Relaxed crystal structures

Zr21S8 (I4/m), relaxed in r2SCAN:
{"group": "I4/m", "cell": {"a": 18.141, "c": 3.42}, "sites": [["Zr", "2a", 0, 0, 0], ["Zr", "8h", 0.1314, 0.0596, 0.5], ["Zr", "8h", 0.2957, 0.0526, 0], ["Zr", "8h", 0.2081, 0.1883, 0], ["Zr", "8h", 0.4098, 0.2386, 0], ["Zr", "8h", 0.4425, 0.0827, 0.5], ["S", "8h", 0.1499, -0.0556, 0], ["S", "8h", 0.3186, 0.1648, 0.5]]}

Zr3S (Cm), relaxed in r2SCAN:
{"group": "Im", "cell": {"a": 18.377, "b": 3.388, "c": 18.09, "beta": 91.23}, "sites": [["Zr", "2a", 0, 0, 0], ["Zr", "2a", 0.6429, 0, 0.5424], ["Zr", "2a", 0.4466, 0, 0.6325], ["Zr", "2a", 0.3692, 0, 0.4428], ["Zr", "2a", 0.5597, 0, 0.3714], ["Zr", "2a", 0.3054, 0, 0.0551], ["Zr", "2a", 0.9549, 0, 0.2971], ["Zr", "2a", 0.7094, 0, 0.9469], ["Zr", "2a", 0.0606, 0, 0.7069], ["Zr", "2a", 0.2125, 0, 0.1824], ["Zr", "2a", 0.8166, 0, 0.211], ["Zr", "2a", 0.7953, 0, 0.8109], ["Zr", "2a", 0.1957, 0, 0.7986], ["Zr", "2a", 0.4162, 0, 0.2425], ["Zr", "2a", 0.7823, 0, 0.412], ["Zr", "2a", 0.5955, 0, 0.7539], ["Zr", "2a", 0.2434, 0, 0.5915], ["Zr", "2a", 0.9489, 0, 0.5872], ["Zr", "2a", 0.4304, 0, 0.9456], ["Zr", "2a", 0.0672, 0, 0.4126], ["Zr", "2a", 0.5878, 0, 0.0564], ["S", "2a", 0.0654, 0, 0.1387], ["S", "2a", 0.8527, 0, 0.058], ["S", "2a", 0.9458, 0, 0.8551], ["S", "2a", 0.8252, 0, 0.6675], ["S", "2a", 0.3455, 0, 0.82], ["S", "2a", 0.1865, 0, 0.3311], ["S", "2a", 0.6708, 0, 0.1841]]}

Zr21S8 (I4/m), relaxed in r2SCAN:
{"group": "I4/m", "cell": {"a": 18.236, "c": 3.474}, "sites": [["Zr", "2a", 0, 0, 0], ["Zr", "8h", 0.1324, 0.0099, 0.5], ["Zr", "8h", 0.2636, -0.0486, 0], ["Zr", "8h", 0.1863, 0.192, 0.5], ["Zr", "8h", 0.341, 0.1421, 0], ["Zr", "8h", 0.404, 0.0088, 0.5], ["S", "8h", 0.0998, 0.1197, 0], ["S", "8h", 0.2639, 0.0659, 0.5]]}

Zr3Co (Cmcm), relaxed in PBEsol:
{"group": "Cmcm", "cell": {"a": 3.228, "b": 10.562, "c": 8.926}, "sites": [["Zr", "4c", 0, 0.4159, 0.25], ["Zr", "8f", 0, 0.1349, 0.055], ["Co", "4c", 0, 0.7226, 0.25]]}

Zr3N (Im-3), relaxed in r2SCAN:
{"group": "Im-3", "cell": {"a": 8.445}, "sites": [["Zr", "24g", 0, 0.1802, 0.3136], ["N", "8c", 0.25, 0.25, 0.25]]}

Zr3N (P-31m), relaxed in r2SCAN:
{"group": "P-31m", "cell": {"a": 5.717, "c": 5.226}, "sites": [["Zr", "6k", 0.3462, 0, 0.2448], ["N", "2c", "1/3", "2/3", 0]]}

Zr3N (Pnma), relaxed in r2SCAN:
{"group": "Pnma", "cell": {"a": 6.182, "b": 41.887, "c": 5.651}, "sites": [["Zr", "8d", 0.1865, 0.0151, 0.3256], ["Zr", "8d", 0.0391, 0.0497, 0.8476], ["Zr", "8d", 0.8906, 0.0845, 0.3251], ["Zr", "8d", 0.7637, 0.1146, 0.8263], ["Zr", "8d", 0.6185, 0.1491, 0.3468], ["Zr", "8d", 0.4678, 0.1837, 0.8235], ["Zr", "8d", 0.3516, 0.2131, 0.3172], ["Zr", "4c", 0.1797, 0.25, 0.8324], ["N", "4a", 0, 0, 0], ["N", "8d", 0.5781, 0.0995, 0.5006], ["N", "8d", 0.1566, 0.1997, -0.0064]]}
